Relaxed surfaces of Th3Ni3Sb4 (I-43d)

Miller indices refer to the conventional cell with roughly a = 9.6 Å. A slab's termination, or an adsorbate's site, needn't be the most stable one. Unless it was free, the lattice is the bulk crystal's, which may come from another functional.

A (110) slab (12 Ni, 16 Sb and 12 Th atoms), relaxed in r2SCAN:
40
Lattice="8.3288 0 0 -2.7763 7.8525 0 0 0 29.2209" pbc="T T F"
Sb 5.692 0.063 7.881
Sb 2.321 3.249 8.718
Th 4.692 5.359 8.825
Ni 4.856 2.312 8.905
Th -0.649 1.985 9.561
Ni 2.126 5.852 9.622
Sb -0.472 5.324 9.924
Th 3.51 0.516 10.38
Ni -2.139 7.254 10.561
Sb 3.675 7.196 11.25
Sb 5.117 3.255 11.251
Ni -0.694 3.433 12.027
Th 2.053 4.437 12.008
Sb 0.961 1.373 12.293
Ni 3.482 1.971 12.923
Th -2.086 5.899 12.907
Sb 0.943 7.228 13.52
Th 6.245 1.484 13.764
Ni 3.464 6.392 13.774
Sb -0.064 3.942 14.618
Sb 4.1 3.942 14.602
Ni -0.701 6.392 15.447
Th 2.081 1.484 15.457
Sb 5.108 7.228 15.701
Ni -0.682 1.971 16.298
Th 2.078 5.899 16.314
Sb 5.125 1.373 16.928
Ni 3.47 3.433 17.194
Th 6.217 4.437 17.213
Sb 0.952 3.255 17.97
Sb -0.489 7.196 17.971
Ni 2.025 7.254 18.66
Th 7.675 0.516 18.84
Sb 3.692 5.324 19.297
Ni -2.038 5.852 19.599
Th 3.515 1.985 19.66
Ni 0.692 2.312 20.315
Th 0.527 5.359 20.396
Sb 6.486 3.249 20.503
Sb 1.528 0.063 21.34

A (110) slab (12 Ni, 16 Sb and 12 Th atoms), relaxed in r2SCAN with the first 15 atoms held:
40
Lattice="8.3288 0 0 -2.7763 7.8525 0 0 0 28.6107" pbc="T T F"
Sb -0.445 5.26 11.82
Th 3.47 0.491 12.06
Ni -2.082 7.362 12.06
Sb 5.108 3.222 12.91
Sb 3.719 7.148 12.91
Ni -0.694 3.435 13.76
Th 2.082 4.417 13.76
Sb 0.943 1.334 14
Ni 3.47 1.963 14.61
Th -2.082 5.889 14.61
Sb 0.943 7.223 15.221
Th 6.247 1.472 15.46
Ni 3.47 6.38 15.46
Sb -0.053 3.926 16.311
Sb 4.111 3.926 16.311
Th 3.476 1.942 8.074
Sb 6.481 3.189 8.147
Ni -1.99 5.727 8.176
Ni 0.747 2.685 8.765
Th 0.512 5.404 8.853
Sb 1.214 0.111 9.277
Sb 2.721 7.733 9.435
Ni 4.828 2.434 10.254
Th 4.926 5.415 10.394
Sb 2.343 3.344 10.652
Th 7.609 1.941 11.159
Ni 2.065 5.887 11.19
Ni -0.728 6.372 17.112
Th 2.118 1.501 17.231
Sb 5.13 7.229 17.31
Ni 7.634 1.918 17.966
Th 2.07 5.872 18.044
Sb 5.102 1.485 18.801
Th 6.272 4.487 18.848
Ni 3.396 3.594 18.87
Sb -0.382 7.1 19.734
Sb 0.885 3.159 19.769
Ni 2.215 7.236 20.22
Th 7.801 0.373 20.272
Sb 3.787 5.331 20.798

A (211) slab (18 Ni, 24 Sb and 18 Th atoms), relaxed in r2SCAN with the first 20 atoms held:
60
Lattice="8.3288 0 0 0 13.6009 0 0 0 26.5556" pbc="T T F"
Sb 7.884 1.09 11.736
Sb 3.719 5.711 11.736
Th 4.858 2.55 11.875
Th 0.694 4.25 11.875
Ni 2.082 1.7 12.365
Ni 6.247 5.1 12.365
Th 2.082 8.501 12.365
Th 6.247 11.901 12.365
Ni 7.635 9.351 12.856
Ni 3.47 11.051 12.856
Sb 3.719 0 13.624
Sb 7.884 6.8 13.624
Sb 5.108 9.111 13.699
Sb 0.943 11.291 13.699
Ni 6.247 0.85 13.838
Ni 2.082 5.95 13.838
Sb 2.723 3.4 14.329
Sb 6.887 3.4 14.329
Th 0.694 0.85 14.819
Th 4.858 5.95 14.819
Sb 5.041 7.909 7.68
Sb 0.877 12.492 7.68
Th 2.053 9.505 8.108
Th 6.217 10.897 8.108
Ni 7.497 8.636 8.619
Ni 3.332 11.765 8.619
Th 7.777 1.624 8.679
Th 3.612 5.177 8.679
Ni 4.916 2.563 9.239
Ni 0.752 4.237 9.239
Sb 5.094 0.024 9.346
Sb 0.93 6.777 9.346
Sb 2.384 2.309 9.647
Sb 6.548 4.491 9.647
Ni 3.433 7.683 9.896
Ni 7.598 12.718 9.896
Sb 4.124 10.178 10.48
Sb 8.288 10.224 10.48
Th 6.254 7.639 10.871
Th 2.089 12.763 10.871
Sb 2.341 7.885 15.555
Sb 6.505 12.517 15.555
Th 7.638 9.327 15.871
Th 3.474 11.074 15.871
Th 4.809 1.745 16.267
Th 0.645 5.055 16.267
Ni 4.854 8.462 16.326
Ni 0.69 11.939 16.326
Ni 2.022 2.497 16.703
Ni 6.187 4.303 16.703
Ni 0.652 7.708 17.456
Ni 4.817 12.694 17.456
Sb 2.338 0.065 17.689
Sb 7.794 2.321 17.675
Sb 3.63 4.479 17.675
Sb 6.503 6.735 17.689
Sb 1.315 10.16 18.346
Sb 5.48 10.241 18.346
Th 3.496 7.729 18.456
Th 7.66 12.672 18.456

A (310) slab (24 Ni, 32 Sb and 24 Th atoms), relaxed in r2SCAN with the first 32 atoms held:
80
Lattice="9.6173 0 0 -4.8086 15.2062 0 0 0 27.5121" pbc="T T F"
Th -2.404 7.983 11.992
Th 0 11.785 11.992
Sb 0.771 2.066 12.099
Sb 4.038 7.116 12.157
Sb 1.634 14.719 12.157
Th 1.202 5.322 12.372
Ni 6.011 5.322 12.372
Sb 4.038 3.529 12.586
Sb 0.771 8.578 12.645
Sb -3.175 11.132 12.586
Th 7.213 2.661 12.752
Th 4.809 14.066 12.752
Ni 4.809 1.14 13.512
Ni 2.404 12.545 13.512
Sb -1.634 14.231 13.62
Ni -1.202 9.884 13.892
Th 3.606 9.884 13.892
Sb -1.634 5.537 14.165
Ni 0 3.421 14.273
Ni 2.404 7.223 14.273
Th 2.404 1.901 15.033
Th 4.809 5.702 15.033
Sb 0.771 11.19 15.14
Sb 8.847 1.033 15.199
Sb 6.442 8.636 15.199
Ni -3.606 14.446 15.413
Th 1.202 14.446 15.413
Sb 1.634 5.049 15.628
Sb 4.038 12.652 15.628
Sb 5.579 2.495 15.686
Th 0 7.983 15.793
Th -2.404 11.785 15.793
Sb 3.165 2.52 8.061
Th -1.362 6.773 8.077
Ni 3.483 6.906 8.278
Ni 7.303 4.334 8.516
Ni 4.756 0.372 8.579
Sb 5.507 8.26 8.802
Sb -0.816 13.149 8.911
Th 0.123 2.635 9.01
Sb 1.495 5.574 8.975
Th 2.306 14.047 9.217
Sb 6.564 1.967 9.285
Sb -0.657 9.601 9.328
Th -3.449 11.412 9.424
Sb -4.126 14.635 9.517
Th 4.802 4.874 9.64
Ni 1.082 11.481 9.637
Th 2.385 8.624 9.876
Ni -0.067 7.218 10.444
Ni 2.338 3.483 10.461
Th 3.584 0.743 10.774
Sb -1.615 5.105 10.757
Ni 8.407 0.746 10.86
Sb 3.24 11.544 11.034
Ni -2.431 13.241 11.143
Ni 4.902 9.474 11.174
Ni 4.834 10.273 16.481
Ni 7.178 6.533 16.636
Sb 3.229 8.234 16.735
Ni 3.596 3.864 16.914
Th 8.368 3.839 16.993
Ni 0.066 12.569 17.175
Sb -1.591 14.547 17.172
Ni 7.214 1.139 17.286
Th 2.349 11.171 17.93
Ni 1.06 8.343 18.117
Th 4.813 14.81 18.076
Sb 5.502 5.158 18.266
Sb 1.668 2.652 18.398
Th 6.215 8.518 18.368
Sb -0.694 10.28 18.373
Th 2.326 5.771 18.575
Sb 1.591 14.194 18.699
Th 4.951 1.84 18.762
Sb -0.802 6.668 18.835
Sb 5.404 11.559 18.765
Ni 2.75 0.639 19.205
Ni -0.122 4.238 19.233
Sb 8.106 1.979 19.671

A (321) slab (24 Ni, 32 Sb and 24 Th atoms), relaxed in r2SCAN with the first 36 atoms held:
80
Lattice="8.3288 0 0 -2.7763 20.7757 0 0 0 25.9013" pbc="T T F"
Ni 4.858 14.283 11.023
Th 3.47 16.88 11.023
Th 4.858 0.371 11.344
Th 6.247 5.565 11.344
Sb -0.053 8.162 11.344
Sb 4.111 8.162 11.344
Ni -0.694 10.759 11.344
Sb 5.108 11.634 11.295
Ni 0.694 15.953 11.344
Th 0.694 2.04 11.665
Ni -0.694 20.219 11.665
Sb 3.719 3.501 11.805
Sb 2.331 13.888 11.805
Sb -1.833 16.029 12.217
Ni 6.247 2.782 12.308
Th 2.082 10.573 12.308
Sb 0.943 18.312 12.58
Th 2.082 6.121 12.951
Ni 3.47 19.106 12.951
Sb -0.445 12.319 13.503
Ni -0.694 6.863 13.593
Th 6.247 9.46 13.593
Sb 2.723 0.742 13.915
Sb 6.887 0.742 13.915
Ni 2.082 3.339 13.915
Sb -0.445 4.214 13.865
Ni 3.47 8.533 13.915
Th 4.858 13.727 13.915
Th -2.082 18.921 13.915
Ni 2.082 12.799 14.236
Th 0.694 15.396 14.236
Sb 5.108 6.469 14.376
Sb 3.719 16.856 14.376
Sb 0.943 8.609 14.788
Th 4.858 3.153 14.878
Ni -2.082 16.138 14.878
Sb 5.028 6.389 8.239
Th 4.845 20.757 8.211
Sb 2.298 18.995 8.426
Th 3.581 3.521 8.702
Sb 5.469 15.516 8.698
Ni 4.923 0.805 8.798
Sb 1.322 15.498 8.796
Th 2.165 7.958 8.914
Th 3.346 13.093 8.956
Ni 4.795 18.149 9.017
Sb 2.364 0.469 9.072
Ni 0.744 2.487 9.09
Sb 0.877 10.917 9.124
Th 6.154 9.342 9.183
Ni -0.92 6.906 9.303
Sb 6.535 2.685 9.534
Sb 0.919 5.019 9.588
Ni 3.502 10.229 9.692
Th -0.618 17.856 9.675
Ni 3.422 5.771 10.374
Th -0.662 13.586 10.394
Sb 5.158 19.7 11.039
Sb 3.725 10.906 15.22
Ni 6.276 11.574 15.433
Th 2.051 19.453 15.479
Ni -0.801 20.128 16.076
Th 0.618 2.044 16.157
Sb 2.4 4.957 16.197
Ni 2.001 16.654 16.211
Ni 6.124 1.195 16.447
Th 0.661 11.505 16.393
Th -0.661 6.302 16.455
Sb -1.552 13.999 16.541
Ni 4.992 5.297 16.598
Sb 2.636 14.094 16.604
Sb -0.452 17.554 16.567
Th 3.527 8.014 16.679
Sb 5.019 19.835 16.996
Sb 6.443 9.464 17.13
Sb 3.607 1.072 17.186
Ni 0.595 8.799 17.175
Th 4.903 16.444 17.193
Ni 0.47 4.264 17.67
Sb 6.392 3.509 17.815

A (100) slab (18 Ni, 24 Sb and 18 Th atoms), relaxed in r2SCAN with the first 24 atoms held:
60
Lattice="9.6173 0 0 0 9.6173 0 0 0 29.6144" pbc="T T F"
Sb 0.771 0.771 12.187
Sb 8.847 4.038 12.187
Ni 4.809 2.404 12.619
Th 0 7.213 12.619
Sb 3.175 6.442 13.05
Sb 6.442 7.984 13.05
Th 3.606 0 13.821
Ni 8.415 0 13.821
Ni 1.202 4.809 13.821
Th 6.011 4.809 13.821
Sb 6.442 1.634 14.591
Sb 3.175 3.175 14.591
Th 0 2.404 15.023
Ni 4.809 7.213 15.023
Sb 8.847 5.579 15.454
Sb 0.771 8.847 15.454
Ni 2.404 1.202 16.225
Ni 7.213 3.606 16.225
Th 2.404 6.011 16.225
Th 7.213 8.415 16.225
Sb 5.579 5.579 16.996
Sb 4.038 8.847 16.996
Th 4.809 2.404 17.427
Ni 0 7.213 17.427
Sb 7.949 1.665 8.143
Th 4.809 2.404 8.114
Sb 1.669 3.144 8.143
Ni 0 7.213 8.234
Th 0.973 0.018 9.075
Th 8.644 4.791 9.075
Ni 6.003 0.235 9.204
Ni 3.614 4.573 9.204
Sb 1.86 6.451 9.61
Sb 7.758 7.975 9.61
Ni 0 2.404 10.177
Th 4.809 7.213 10.376
Sb 3.956 0.722 10.617
Sb 5.662 4.087 10.617
Th 7.193 1.209 11.401
Th 2.424 3.6 11.401
Ni 7.27 6.023 11.386
Ni 2.348 8.403 11.386
Sb 7.978 1.651 17.813
Sb 1.639 3.158 17.813
Ni 6.006 0.025 18.582
Ni 3.611 4.784 18.582
Th 8.392 4.848 18.668
Th 1.225 9.578 18.668
Sb 1.638 6.366 19.495
Sb 7.98 8.06 19.495
Th 4.809 7.213 19.64
Ni 0 2.404 19.733
Sb 4.14 0.692 20.466
Sb 5.477 4.117 20.466
Ni 7.278 5.881 20.66
Ni 2.34 8.544 20.66
Th 7.286 1.333 20.905
Th 2.331 3.476 20.905
Sb 0.718 0.916 21.828
Sb 8.9 3.893 21.828

A (100) slab (18 Ni, 24 Sb and 18 Th atoms), relaxed in r2SCAN with the first 24 atoms held:
60
Lattice="9.6173 0 0 0 9.6173 0 0 0 29.6144" pbc="T T F"
Sb 0.771 0.771 12.187
Sb 8.847 4.038 12.187
Ni 4.809 2.404 12.619
Th 0 7.213 12.619
Sb 3.175 6.442 13.05
Sb 6.442 7.984 13.05
Th 3.606 0 13.821
Ni 8.415 0 13.821
Ni 1.202 4.809 13.821
Th 6.011 4.809 13.821
Sb 6.442 1.634 14.591
Sb 3.175 3.175 14.591
Th 0 2.404 15.023
Ni 4.809 7.213 15.023
Sb 8.847 5.579 15.454
Sb 0.771 8.847 15.454
Ni 2.404 1.202 16.225
Ni 7.213 3.606 16.225
Th 2.404 6.011 16.225
Th 7.213 8.415 16.225
Sb 5.579 5.579 16.996
Sb 4.038 8.847 16.996
Th 4.809 2.404 17.427
Ni 0 7.213 17.427
Sb 7.948 1.665 8.141
Th 4.809 2.404 8.123
Sb 1.669 3.143 8.141
Ni 0 7.213 8.23
Th 0.97 0.018 9.076
Th 8.647 4.791 9.076
Ni 6.007 0.233 9.207
Ni 3.61 4.576 9.207
Sb 1.86 6.455 9.607
Sb 7.757 7.971 9.607
Ni 0 2.404 10.176
Th 4.809 7.213 10.38
Sb 3.956 0.719 10.618
Sb 5.661 4.089 10.618
Th 7.195 1.208 11.403
Th 2.423 3.601 11.403
Ni 7.271 6.023 11.383
Ni 2.346 8.403 11.383
Sb 7.978 1.65 17.817
Sb 1.639 3.158 17.817
Ni 6.008 0.027 18.579
Ni 3.609 4.781 18.579
Th 8.396 4.85 18.663
Th 1.221 9.576 18.663
Sb 1.651 6.368 19.493
Sb 7.967 8.058 19.493
Th 4.809 7.213 19.642
Ni 0 2.404 19.751
Sb 4.146 0.693 20.458
Sb 5.471 4.116 20.458
Ni 7.293 5.88 20.67
Ni 2.324 8.546 20.67
Th 7.308 1.341 20.92
Th 2.309 3.468 20.92
Sb 0.757 0.845 21.8
Sb 8.86 3.964 21.8

A (411) slab (30 Ni, 40 Sb and 30 Th atoms), relaxed in r2SCAN with the first 38 atoms held:
100
Lattice="13.6009 0 0 -6.8004 14.4259 0 0 0 27.5208" pbc="T T F"
Ni 0.85 5.61 11.777
Th -4.25 12.823 11.777
Sb 6.8 3.976 12.017
Ni 11.051 0 12.344
Th 5.95 7.213 12.344
Sb 3.4 5.127 12.424
Sb 11.291 2.661 12.467
Sb 7.89 9.874 12.467
Ni -1.7 11.621 12.627
Th 5.1 11.621 12.627
Ni 5.95 1.603 12.91
Th -2.55 8.816 12.91
Sb 6.8 14.395 13.15
Th 0.85 3.206 13.477
Ni 2.55 10.419 13.477
Sb 3.4 1.12 13.557
Sb -1.09 5.867 13.6
Sb 2.31 13.08 13.6
Th 1.7 7.614 13.76
Ni 8.501 7.614 13.76
Th 9.351 4.809 14.044
Ni 7.65 12.022 14.044
Sb 0 10.388 14.284
Ni 4.25 6.412 14.61
Th -0.85 13.624 14.61
Sb 7.89 1.86 14.734
Sb 4.49 9.073 14.734
Sb -3.4 11.539 14.69
Ni -1.7 3.606 14.894
Th 5.1 3.606 14.894
Th 11.051 0.801 15.177
Ni -0.85 8.014 15.177
Sb 6.8 6.381 15.417
Ni 2.55 2.404 15.744
Th 7.65 9.617 15.744
Sb -3.4 7.531 15.824
Sb 2.31 5.066 15.867
Sb 5.711 12.278 15.867
Sb 4.55 4.228 7.925
Sb 1.076 11.427 7.869
Ni 4.287 1.597 8.209
Sb 6.887 1.475 8.393
Ni 5.023 12.909 8.433
Th -1.611 13.197 8.366
Th 4.049 10.574 8.571
Sb 2.219 0.217 8.914
Sb 10.268 2.878 8.999
Th 7.531 4.549 8.962
Sb 5.737 7.519 8.962
Ni -4.178 12.076 9.293
Ni 1.8 9.373 9.414
Th 8.497 9.166 9.494
Th 2.708 6.324 9.561
Sb 6.907 11.888 9.592
Ni 0.733 13.559 9.598
Th 12.735 0.819 10.077
Sb -2.27 10.61 10.138
Sb 3.27 13.261 10.144
Sb 1.089 3.502 10.159
Ni 5.129 5.261 10.359
Ni -2.563 8.058 10.396
Th -1.654 5.094 10.513
Th 4.22 2.362 10.599
Sb -0.004 7.851 10.564
Ni 5.977 9.595 10.636
Th 0.86 11.203 11.183
Ni 9.33 3.993 11.254
Sb 9.121 6.582 11.251
Ni 1.63 1.199 11.447
Th 8.471 1.241 11.419
Sb 3.441 9.095 11.355
Sb -1.087 13.879 11.4
Th -5.077 13.972 15.991
Ni 1.649 14.078 16.077
Ni 7.584 4.027 16.344
Th 2.491 11.257 16.382
Sb 0.038 2.302 16.726
Th -0.808 5.503 16.805
Ni -2.507 12.802 16.759
Th -1.743 10.173 17.035
Sb 4.428 0.982 17.1
Sb 10.122 3.588 17.076
Sb 0.92 8.229 17.199
Ni 5.127 10.045 17.163
Ni 5.89 14.388 17.213
Th 4.169 7.305 17.486
Ni 9.131 9.001 17.735
Th 7.641 1.514 17.88
Sb -0.079 12.87 17.855
Ni 1.594 5.833 18.093
Th 8.355 6.201 18.076
Ni 0.977 10.548 18.245
Sb 3.424 14.047 18.176
Sb -4.425 11.593 18.285
Th 2.658 3.267 18.357
Sb 5.75 4.21 18.413
Th 5.788 12.006 18.94
Sb 6.826 8.979 18.976
Ni 6.142 6.552 19.247
Sb 3.412 9.929 19.235
